Relaxed structures from a DFT study of AlMe3 adsorbed on hydroxylated α-Al2O3(0001), with 5.1 terminal OH and 5.1 bridging OH per nm²

They can include metastable forms and reference structures, such as a clean host or a free molecule. Learned potentials proposed many of the starting structures, and made any amorphous part.

A slab (Al57C3H37O98), relaxed in r2SCAN+rVV10 with the first 56 atoms held:
195
Lattice="12.5758 0 0 -6.2879 10.891 0 0 0 33" pbc="T T F"
H 12.078 0.426 5.001
H 7.579 1.984 5.002
H 3.086 3.545 5.004
H -1.402 5.098 5.001
H 6.686 6.653 5.001
H 2.189 8.203 5
H -2.3 9.76 5
O 7.993 1.371 5.608
O 3.509 2.935 5.607
O -0.982 4.489 5.608
O 7.103 6.043 5.608
O 2.608 7.595 5.608
O -1.886 9.149 5.608
O 6.199 10.703 5.608
H 1.772 1.181 7.071
H 9.855 2.739 7.071
H 5.361 4.297 7.069
H 0.868 5.855 7.068
H -3.622 7.409 7.069
H 4.464 8.963 7.069
H -0.028 10.52 7.068
Al 7.934 1.521 7.303
Al 3.443 3.078 7.303
Al -1.048 4.633 7.303
Al 7.036 6.189 7.303
Al 2.545 7.744 7.303
Al -1.947 9.3 7.302
Al 6.138 10.855 7.303
O 1.209 1.086 7.858
O 9.293 2.642 7.858
O 4.803 4.198 7.859
O 0.311 5.755 7.858
O -4.18 7.31 7.858
O 3.904 8.866 7.857
O -0.588 10.422 7.856
O 10.981 0.625 8.012
O 3.784 1.529 8.037
O 6.489 2.181 8.012
O -0.707 3.085 8.038
O 1.997 3.737 8.011
O 7.378 4.64 8.038
O -2.493 5.293 8.012
O 2.887 6.196 8.038
O 5.591 6.848 8.012
O -1.605 7.752 8.038
O 1.1 8.405 8.012
O 6.479 9.307 8.038
O -3.392 9.96 8.012
O 1.988 10.864 8.038
Al 5.336 1.127 8.858
Al 0.845 2.683 8.858
Al 8.929 4.239 8.858
Al 4.438 5.795 8.858
Al -0.054 7.351 8.858
Al -4.545 8.906 8.858
Al 3.539 10.462 8.858
Al 2.734 0.52 9.205
Al 10.817 2.076 9.202
Al 6.326 3.631 9.202
Al 1.832 5.189 9.2
Al -2.657 6.745 9.204
Al 5.426 8.3 9.202
Al 0.936 9.856 9.202
O 4.302 0.077 10.101
O 6.744 0.548 10.127
O 9.611 0.964 10.137
O -0.185 1.633 10.101
O 2.253 2.103 10.129
O 5.115 2.519 10.139
O 7.898 3.19 10.096
O 10.338 3.66 10.126
O 0.624 4.075 10.138
O 3.404 4.747 10.094
O 5.847 5.217 10.125
O 8.708 5.634 10.139
O -1.087 6.304 10.098
O 1.354 6.77 10.124
O 4.217 7.187 10.139
O 7 7.862 10.1
O -3.134 8.333 10.136
O -0.274 8.743 10.14
O 2.511 9.413 10.094
O 4.954 9.881 10.132
O -4.764 10.298 10.15
Al 3.579 3.118 10.949
Al 7.169 6.229 10.948
Al 12.561 0.004 10.961
Al 8.07 1.557 10.955
Al -0.914 4.672 10.952
Al 2.677 7.782 10.95
Al -1.806 9.341 10.964
Al 5.406 1.034 11.467
Al 0.914 2.584 11.462
Al 8.996 4.141 11.46
Al 4.505 5.698 11.46
Al 0.012 7.253 11.461
Al -4.472 8.814 11.465
Al 3.611 10.365 11.459
O 8.365 0.072 12.261
O 11.227 0.482 12.288
O 1.088 0.95 12.336
O 3.857 1.624 12.27
O 6.732 2.048 12.289
O 9.173 2.511 12.312
O -0.625 3.181 12.271
O 2.232 3.6 12.286
O 4.674 4.07 12.309
O 7.457 4.732 12.273
O -2.255 5.154 12.282
O 0.185 5.623 12.316
O 2.966 6.293 12.274
O 5.831 6.714 12.281
O 8.274 7.186 12.323
O -1.525 7.854 12.28
O 1.341 8.262 12.276
O 3.785 8.735 12.318
O 6.571 9.406 12.301
O -3.155 9.831 12.322
O -0.712 10.288 12.315
Al 2.66 0.526 13.232
Al 10.741 2.071 13.206
Al 6.244 3.622 13.233
Al 1.753 5.185 13.218
Al -2.726 6.732 13.221
Al 5.345 8.293 13.22
Al 0.872 9.842 13.21
Al 3.63 3.028 13.539
Al 7.233 6.122 13.535
Al 8.15 1.469 13.553
Al -0.851 4.572 13.55
Al 2.746 7.682 13.55
Al -1.726 9.261 13.571
Al 6.337 10.803 13.57
O 5.165 2.621 14.342
O 6.994 0.39 14.363
O 9.706 1.049 14.365
O 2.484 1.971 14.407
O -2.01 3.519 14.395
O 0.7 4.173 14.375
O 6.082 5.081 14.394
O 8.776 5.729 14.365
O 1.592 6.635 14.407
O 4.298 7.277 14.376
O -2.88 8.196 14.417
O -0.185 8.824 14.374
O 5.189 9.752 14.435
O -4.68 10.397 14.44
O 2.373 9.273 14.527
O -0.31 1.511 14.561
O 7.778 3.023 14.625
O 3.272 4.618 14.562
O -1.222 6.158 14.557
O 6.858 7.72 14.556
O -2.037 10.865 14.635
Al 5.625 1.139 15.124
Al 1.041 2.635 15.125
Al 9.119 4.184 15.117
Al 4.64 5.728 15.116
Al 0.14 7.28 15.12
Al -4.35 8.812 15.062
Al 3.714 10.391 15.12
H 11.671 1.446 15.326
H 6.287 7.613 15.337
H 1.857 9.165 15.345
H 2.716 4.519 15.353
H -1.737 6.01 15.371
H -2.611 10.784 15.418
H 7.285 2.765 15.456
O 6.225 1.767 16.619
H 3.1 0.949 16.794
O 0.967 2.805 16.814
O 9.222 4.522 16.787
O 4.615 5.877 16.81
O 0 7.393 16.809
O -4.37 8.63 16.82
O 3.375 10.4 16.784
H -4.005 7.797 17.145
H 6.125 10.856 17.095
H 6.743 1.226 17.219
H 1.256 2.139 17.437
H 9.626 3.952 17.44
H 5.025 5.244 17.399
H 0.436 6.828 17.444
H -2.019 10.609 17.384
H 4.025 10.326 17.483
C 3.36 0.287 17.632
C 6.374 10.607 18.134
Al -4.347 9.923 18.247
H 3.679 0.972 18.425
H 5.7 9.801 18.452
H -0.149 0.594 18.743
H -2.866 8.318 19.634
C -3.845 8.791 19.771
H -4.566 7.988 19.959
H -3.777 9.362 20.702

A slab (Al57C3H37O98), relaxed in r2SCAN+rVV10 with the first 56 atoms held:
195
Lattice="12.5758 0 0 -6.2879 10.891 0 0 0 33" pbc="T T F"
H 12.078 0.426 5.001
H 7.579 1.984 5.002
H 3.086 3.545 5.004
H -1.402 5.098 5.001
H 6.686 6.653 5.001
H 2.189 8.203 5
H -2.3 9.76 5
O 7.993 1.371 5.608
O 3.509 2.935 5.607
O -0.982 4.489 5.608
O 7.103 6.043 5.608
O 2.608 7.595 5.608
O -1.886 9.149 5.608
O 6.199 10.703 5.608
H 1.772 1.181 7.071
H 9.855 2.739 7.071
H 5.361 4.297 7.069
H 0.868 5.855 7.068
H -3.622 7.409 7.069
H 4.464 8.963 7.069
H -0.028 10.52 7.068
Al 7.934 1.521 7.303
Al 3.443 3.078 7.303
Al -1.048 4.633 7.303
Al 7.036 6.189 7.303
Al 2.545 7.744 7.303
Al -1.947 9.3 7.302
Al 6.138 10.855 7.303
O 1.209 1.086 7.858
O 9.293 2.642 7.858
O 4.803 4.198 7.859
O 0.311 5.755 7.858
O -4.18 7.31 7.858
O 3.904 8.866 7.857
O -0.588 10.422 7.856
O 10.981 0.625 8.012
O 3.784 1.529 8.037
O 6.489 2.181 8.012
O -0.707 3.085 8.038
O 1.997 3.737 8.011
O 7.378 4.64 8.038
O -2.493 5.293 8.012
O 2.887 6.196 8.038
O 5.591 6.848 8.012
O -1.605 7.752 8.038
O 1.1 8.405 8.012
O 6.479 9.307 8.038
O -3.392 9.96 8.012
O 1.988 10.864 8.038
Al 5.336 1.127 8.858
Al 0.845 2.683 8.858
Al 8.929 4.239 8.858
Al 4.438 5.795 8.858
Al -0.054 7.351 8.858
Al -4.545 8.906 8.858
Al 3.539 10.462 8.858
Al 2.731 0.52 9.202
Al 10.817 2.076 9.203
Al 6.327 3.632 9.205
Al 1.834 5.188 9.201
Al -2.657 6.743 9.202
Al 5.426 8.3 9.201
Al 0.936 9.857 9.204
O 4.305 0.083 10.099
O 6.747 0.554 10.136
O 9.607 0.964 10.14
O -0.184 1.633 10.094
O 2.259 2.102 10.131
O 5.117 2.519 10.15
O 7.895 3.189 10.101
O 10.337 3.66 10.128
O 0.628 4.076 10.137
O 3.408 4.745 10.101
O 5.846 5.215 10.129
O 8.709 5.631 10.139
O -1.084 6.302 10.096
O 1.356 6.772 10.126
O 4.217 7.187 10.138
O 6.997 7.859 10.094
O -3.136 8.329 10.125
O -0.275 8.746 10.139
O 2.506 9.416 10.097
O 4.947 9.881 10.124
O -4.766 10.299 10.139
Al 7.172 6.23 10.95
Al -1.814 9.341 10.948
Al 12.557 0.002 10.95
Al 8.075 1.562 10.964
Al 3.578 3.116 10.961
Al -0.913 4.669 10.955
Al 2.679 7.784 10.952
Al 5.409 1.035 11.466
Al 0.916 2.586 11.459
Al 8.999 4.146 11.467
Al 4.507 5.696 11.462
Al 0.013 7.253 11.46
Al -4.477 8.809 11.46
Al 3.605 10.366 11.461
O 8.356 0.075 12.28
O 11.221 0.483 12.276
O 1.09 0.956 12.318
O 3.875 1.627 12.301
O 6.726 2.052 12.322
O 9.169 2.509 12.316
O -0.618 3.184 12.261
O 2.244 3.594 12.288
O 4.68 4.062 12.336
O 7.449 4.736 12.27
O -2.251 5.16 12.289
O 0.19 5.623 12.312
O 2.968 6.293 12.271
O 5.825 6.712 12.286
O 8.267 7.182 12.309
O -1.526 7.844 12.273
O 1.337 8.266 12.282
O 3.777 8.735 12.316
O 6.559 9.405 12.273
O -3.152 9.826 12.281
O -0.709 10.298 12.323
Al 2.65 0.514 13.22
Al 10.752 2.062 13.21
Al 6.253 3.638 13.232
Al 1.759 5.183 13.206
Al -2.739 6.734 13.234
Al 5.346 8.297 13.218
Al 0.867 9.844 13.221
Al 7.223 6.14 13.539
Al -1.75 9.234 13.536
Al 6.339 10.794 13.55
Al 8.155 1.482 13.571
Al 3.641 3.024 13.57
Al -0.833 4.581 13.553
Al 2.742 7.685 13.55
O 8.758 5.733 14.343
O 7 0.417 14.418
O 9.696 1.045 14.374
O 2.493 1.974 14.436
O 5.201 2.618 14.439
O -1.989 3.502 14.363
O 0.723 4.161 14.365
O 6.077 5.083 14.407
O 1.583 6.631 14.395
O 4.293 7.285 14.374
O -2.901 8.193 14.394
O -0.207 8.841 14.365
O 5.184 9.747 14.407
O -4.685 10.389 14.376
O -0.323 1.494 14.526
O 7.844 3.086 14.636
O 3.282 4.623 14.56
O -1.205 6.134 14.625
O 6.865 7.73 14.562
O 2.371 9.27 14.557
O -2.125 10.832 14.557
Al 5.531 1.034 15.063
Al 1.017 2.611 15.12
Al 9.218 4.251 15.124
Al 4.633 5.747 15.124
Al 0.136 7.296 15.118
Al -4.343 8.84 15.116
Al 3.733 10.392 15.12
H 11.739 1.386 15.344
H 2.688 4.559 15.325
H -2.696 10.725 15.337
H 7.269 3.006 15.419
H 6.309 7.631 15.353
H 1.856 9.122 15.371
H -1.698 5.877 15.456
O -2.759 4.878 16.62
O 5.509 0.857 16.821
O 0.67 2.615 16.782
H 6.687 4.064 16.788
O 4.56 5.921 16.813
O 0.238 7.632 16.788
O -4.366 8.99 16.81
O 3.594 10.504 16.809
H 3.423 3.071 17.072
H 5.872 0.025 17.151
H -2.24 4.337 17.219
H 7.855 2.84 17.391
H 4.849 5.255 17.437
H 0.643 7.062 17.439
H -3.956 8.357 17.399
H 4.032 9.94 17.444
H 1.319 2.55 17.483
C 6.945 3.409 17.632
C 3.667 2.835 18.116
Al 5.523 2.156 18.245
H 2.994 2.03 18.438
H 7.259 4.099 18.422
H 3.425 3.719 18.713
H 6.989 0.555 19.654
C 6.011 1.032 19.779
H 5.286 0.232 19.966
H 6.072 1.609 20.707

A slab (Al57C3H37O98), relaxed in r2SCAN+rVV10 with the first 56 atoms held:
195
Lattice="12.5758 0 0 -6.2879 10.891 0 0 0 33" pbc="T T F"
H 12.078 0.426 5.001
H 7.579 1.984 5.002
H 3.086 3.545 5.004
H -1.402 5.098 5.001
H 6.686 6.653 5.001
H 2.189 8.203 5
H -2.3 9.76 5
O 7.993 1.371 5.608
O 3.509 2.935 5.607
O -0.982 4.489 5.608
O 7.103 6.043 5.608
O 2.608 7.595 5.608
O -1.886 9.149 5.608
O 6.199 10.703 5.608
H 1.772 1.181 7.071
H 9.855 2.739 7.071
H 5.361 4.297 7.069
H 0.868 5.855 7.068
H -3.622 7.409 7.069
H 4.464 8.963 7.069
H -0.028 10.52 7.068
Al 7.934 1.521 7.303
Al 3.443 3.078 7.303
Al -1.048 4.633 7.303
Al 7.036 6.189 7.303
Al 2.545 7.744 7.303
Al -1.947 9.3 7.302
Al 6.138 10.855 7.303
O 1.209 1.086 7.858
O 9.293 2.642 7.858
O 4.803 4.198 7.859
O 0.311 5.755 7.858
O -4.18 7.31 7.858
O 3.904 8.866 7.857
O -0.588 10.422 7.856
O 10.981 0.625 8.012
O 3.784 1.529 8.037
O 6.489 2.181 8.012
O -0.707 3.085 8.038
O 1.997 3.737 8.011
O 7.378 4.64 8.038
O -2.493 5.293 8.012
O 2.887 6.196 8.038
O 5.591 6.848 8.012
O -1.605 7.752 8.038
O 1.1 8.405 8.012
O 6.479 9.307 8.038
O -3.392 9.96 8.012
O 1.988 10.864 8.038
Al 5.336 1.127 8.858
Al 0.845 2.683 8.858
Al 8.929 4.239 8.858
Al 4.438 5.795 8.858
Al -0.054 7.351 8.858
Al -4.545 8.906 8.858
Al 3.539 10.462 8.858
Al 2.732 0.52 9.201
Al 10.816 2.076 9.204
Al 6.327 3.632 9.203
Al 1.833 5.189 9.202
Al -2.658 6.744 9.202
Al 5.426 8.301 9.204
Al 0.936 9.856 9.202
O 4.305 0.079 10.092
O 6.748 0.549 10.127
O 9.609 0.965 10.144
O -0.188 1.637 10.101
O 2.253 2.104 10.127
O 5.118 2.521 10.137
O 7.9 3.191 10.1
O 10.341 3.658 10.132
O 0.624 4.074 10.143
O 3.405 4.746 10.098
O 5.848 5.217 10.129
O 8.709 5.631 10.141
O -1.085 6.3 10.098
O 1.355 6.768 10.126
O 4.216 7.187 10.141
O 6.997 7.86 10.1
O -3.139 8.327 10.123
O -0.274 8.743 10.134
O 2.509 9.416 10.097
O 4.95 9.886 10.132
O -4.768 10.3 10.141
Al 3.58 3.115 10.947
Al -1.811 9.339 10.946
Al 12.56 0.006 10.959
Al 8.07 1.559 10.96
Al -0.914 4.672 10.957
Al 7.171 6.228 10.956
Al 2.676 7.785 10.954
Al 5.412 1.029 11.459
Al 0.913 2.589 11.46
Al 8.998 4.143 11.463
Al 4.507 5.702 11.463
Al 0.016 7.252 11.461
Al -4.481 8.81 11.46
Al 3.609 10.366 11.466
O 8.361 0.075 12.283
O 11.222 0.493 12.301
O 1.086 0.961 12.324
O 3.872 1.628 12.264
O 6.732 2.046 12.289
O 9.172 2.514 12.329
O -0.621 3.181 12.292
O 2.234 3.599 12.294
O 4.684 4.069 12.315
O 7.46 4.742 12.276
O -2.254 5.153 12.29
O 0.189 5.618 12.326
O 2.967 6.292 12.279
O 5.829 6.715 12.293
O 8.269 7.181 12.317
O -1.528 7.846 12.262
O 1.338 8.261 12.273
O 3.784 8.734 12.318
O 6.557 9.409 12.283
O -3.153 9.822 12.275
O -0.707 10.291 12.309
Al 2.667 0.504 13.205
Al 10.737 2.074 13.226
Al 6.259 3.63 13.219
Al 1.761 5.187 13.229
Al -2.734 6.74 13.214
Al 5.346 8.299 13.229
Al 0.865 9.844 13.229
Al 3.663 3.025 13.535
Al -1.743 9.24 13.537
Al 8.141 1.464 13.566
Al -0.851 4.584 13.56
Al 7.237 6.141 13.556
Al 2.741 7.683 13.552
Al 6.338 10.801 13.562
O 6.98 0.423 14.415
O 9.7 1.057 14.4
O 2.525 1.959 14.387
O 5.202 2.619 14.376
O -1.995 3.525 14.419
O 0.697 4.17 14.41
O 6.089 5.085 14.407
O 8.789 5.729 14.375
O 1.581 6.638 14.413
O 4.295 7.282 14.385
O -2.901 8.193 14.39
O -0.203 8.841 14.353
O 5.18 9.764 14.429
O -4.684 10.399 14.372
O 3.273 4.618 14.543
O 2.348 9.273 14.497
O -2.114 10.83 14.534
O -0.287 1.509 14.607
O 7.778 3.066 14.567
O -1.211 6.176 14.561
O 6.874 7.739 14.576
Al 5.522 1.063 15.11
Al 1.084 2.613 15.057
Al 9.134 4.191 15.127
Al 4.639 5.732 15.12
Al 0.14 7.319 15.13
Al -4.333 8.858 15.119
Al 3.697 10.372 15.122
H -1.776 6.101 15.348
H -2.64 10.706 15.343
H 11.716 1.407 15.389
H 7.217 2.968 15.354
H 2.75 4.526 15.356
H 6.304 7.654 15.359
H 1.899 9.169 15.359
O 3.248 10.087 16.735
O 5.313 1.189 16.796
O 1.417 2.656 16.793
O 9.053 4.334 16.818
O 4.509 5.765 16.811
O -0.014 7.559 16.797
O -4.345 9.068 16.805
H 10.753 1.958 16.881
H 2.224 2.181 17.034
H 5.67 0.57 17.432
H 11.813 0.616 17.421
H 9.588 3.853 17.447
H -0.615 4.987 17.362
H 4.998 5.212 17.418
H -3.927 8.483 17.436
H 0.155 6.908 17.48
H 3.596 10.544 17.499
C 11.375 1.583 17.709
Al 0.267 2.783 18.33
C -0.186 4.701 18.329
H 10.665 1.365 18.516
H 0.73 5.285 18.482
H -0.901 5.014 19.095
H 1.727 1.009 19.517
C 1.412 2.035 19.737
H 2.323 2.624 19.895
H 0.906 1.996 20.706

A slab (Al57C3H37O98), relaxed in r2SCAN+rVV10 with the first 56 atoms held:
195
Lattice="12.5758 0 0 -6.2879 10.891 0 0 0 33" pbc="T T F"
H 12.078 0.426 5.001
H 7.579 1.984 5.002
H 3.086 3.545 5.004
H -1.402 5.098 5.001
H 6.686 6.653 5.001
H 2.189 8.203 5
H -2.3 9.76 5
O 7.993 1.371 5.608
O 3.509 2.935 5.607
O -0.982 4.489 5.608
O 7.103 6.043 5.608
O 2.608 7.595 5.608
O -1.886 9.149 5.608
O 6.199 10.703 5.608
H 1.772 1.181 7.071
H 9.855 2.739 7.071
H 5.361 4.297 7.069
H 0.868 5.855 7.068
H -3.622 7.409 7.069
H 4.464 8.963 7.069
H -0.028 10.52 7.068
Al 7.934 1.521 7.303
Al 3.443 3.078 7.303
Al -1.048 4.633 7.303
Al 7.036 6.189 7.303
Al 2.545 7.744 7.303
Al -1.947 9.3 7.302
Al 6.138 10.855 7.303
O 1.209 1.086 7.858
O 9.293 2.642 7.858
O 4.803 4.198 7.859
O 0.311 5.755 7.858
O -4.18 7.31 7.858
O 3.904 8.866 7.857
O -0.588 10.422 7.856
O 10.981 0.625 8.012
O 3.784 1.529 8.037
O 6.489 2.181 8.012
O -0.707 3.085 8.038
O 1.997 3.737 8.011
O 7.378 4.64 8.038
O -2.493 5.293 8.012
O 2.887 6.196 8.038
O 5.591 6.848 8.012
O -1.605 7.752 8.038
O 1.1 8.405 8.012
O 6.479 9.307 8.038
O -3.392 9.96 8.012
O 1.988 10.864 8.038
Al 5.336 1.127 8.858
Al 0.845 2.683 8.858
Al 8.929 4.239 8.858
Al 4.438 5.795 8.858
Al -0.054 7.351 8.858
Al -4.545 8.906 8.858
Al 3.539 10.462 8.858
Al 2.732 0.52 9.203
Al 10.816 2.076 9.201
Al 6.325 3.633 9.203
Al 1.834 5.189 9.2
Al -2.659 6.745 9.203
Al 5.429 8.298 9.205
Al 0.935 9.857 9.202
O 4.302 0.082 10.102
O 6.744 0.549 10.126
O 9.607 0.961 10.134
O -0.185 1.633 10.095
O 2.256 2.104 10.13
O 5.112 2.52 10.144
O 7.895 3.193 10.096
O 10.339 3.662 10.124
O 0.626 4.075 10.134
O 3.406 4.747 10.099
O 5.849 5.215 10.133
O 8.709 5.633 10.143
O -1.088 6.307 10.094
O 1.355 6.774 10.124
O 4.219 7.187 10.14
O 7.003 7.855 10.105
O -3.135 8.327 10.134
O -0.276 8.745 10.142
O 2.508 9.413 10.097
O 4.949 9.88 10.126
O -4.764 10.299 10.139
Al 12.562 0 10.947
Al 8.07 1.562 10.949
Al -0.913 4.677 10.941
Al 3.576 3.12 10.959
Al 7.175 6.224 10.968
Al 2.678 7.782 10.951
Al -1.813 9.341 10.959
Al 5.402 1.036 11.463
Al 0.912 2.586 11.456
Al 9.001 4.144 11.466
Al 4.512 5.699 11.462
Al 0.009 7.26 11.46
Al -4.468 8.8 11.472
Al 3.606 10.364 11.458
O 8.356 0.07 12.272
O 11.222 0.482 12.277
O 1.088 0.961 12.321
O 3.863 1.63 12.296
O 6.725 2.047 12.285
O 9.172 2.497 12.288
O -0.629 3.181 12.263
O 2.235 3.598 12.29
O 4.681 4.069 12.327
O 7.468 4.745 12.284
O -2.26 5.159 12.292
O 0.189 5.62 12.29
O 2.97 6.297 12.27
O 5.835 6.71 12.294
O -1.523 7.853 12.288
O 1.338 8.27 12.288
O 3.782 8.734 12.319
O 6.565 9.402 12.273
O -3.153 9.826 12.293
O -0.713 10.298 12.32
O 8.285 7.173 12.351
Al 2.653 0.519 13.229
Al 10.731 2.068 13.198
Al 6.265 3.629 13.216
Al 1.748 5.19 13.194
Al 5.357 8.289 13.214
Al 0.86 9.859 13.215
Al -2.716 6.731 13.281
Al 8.146 1.478 13.546
Al -0.868 4.577 13.523
Al 2.749 7.693 13.549
Al 6.337 10.796 13.541
Al 3.647 3.025 13.566
Al 7.262 6.125 13.579
Al -1.748 9.251 13.554
O 6.991 0.425 14.405
O 9.691 1.048 14.366
O 2.479 1.991 14.446
O 5.206 2.625 14.396
O 10.545 3.504 14.373
O 0.688 4.186 14.358
O 6.082 5.083 14.41
O 1.597 6.636 14.393
O 4.298 7.287 14.384
O -2.895 8.21 14.429
O -0.194 8.856 14.38
O 5.19 9.741 14.401
O -4.691 10.404 14.376
O -0.325 1.493 14.536
O 7.826 3.076 14.522
O 8.79 5.72 14.457
O -1.195 6.179 14.518
O 3.272 4.623 14.553
O 6.878 7.73 14.576
O 2.383 9.28 14.571
O -2.116 10.853 14.563
Al 5.543 1.069 15.119
Al 0.997 2.638 15.09
Al 4.629 5.737 15.106
Al 0.144 7.298 15.089
Al -4.346 8.866 15.128
Al 3.745 10.401 15.111
H 11.68 1.402 15.317
H 7.218 2.948 15.266
Al 9.2 4.217 15.292
H 2.688 4.554 15.324
H -1.601 5.89 15.383
H 6.304 7.648 15.354
H 1.819 9.173 15.354
H -2.66 10.741 15.361
H -1.19 4.244 16.548
H 7.09 4.51 16.468
O -1.992 4.799 16.551
O 0.631 2.912 16.749
O 5.477 1.183 16.82
O 4.563 5.857 16.808
O 0.133 7.438 16.791
O -4.432 9.067 16.814
O 3.716 10.589 16.806
H 7.665 2.943 17.11
C 7.877 4.017 17.051
H 5.841 0.517 17.402
H 4.848 5.166 17.405
H 0.628 6.857 17.366
H 4.135 9.982 17.415
H 0.79 2.311 17.476
H -4.014 8.497 17.461
H 7.588 4.357 18.061
Al 9.607 4.72 18.089
H -2.612 7.228 18.299
H 8.238 6.864 18.545
H 10.299 2.298 18.591
C -3.318 6.526 18.759
C 10.241 3.227 19.169
H -1.333 3.42 19.568
H -3.185 6.613 19.841
H 9.601 3.023 20.032
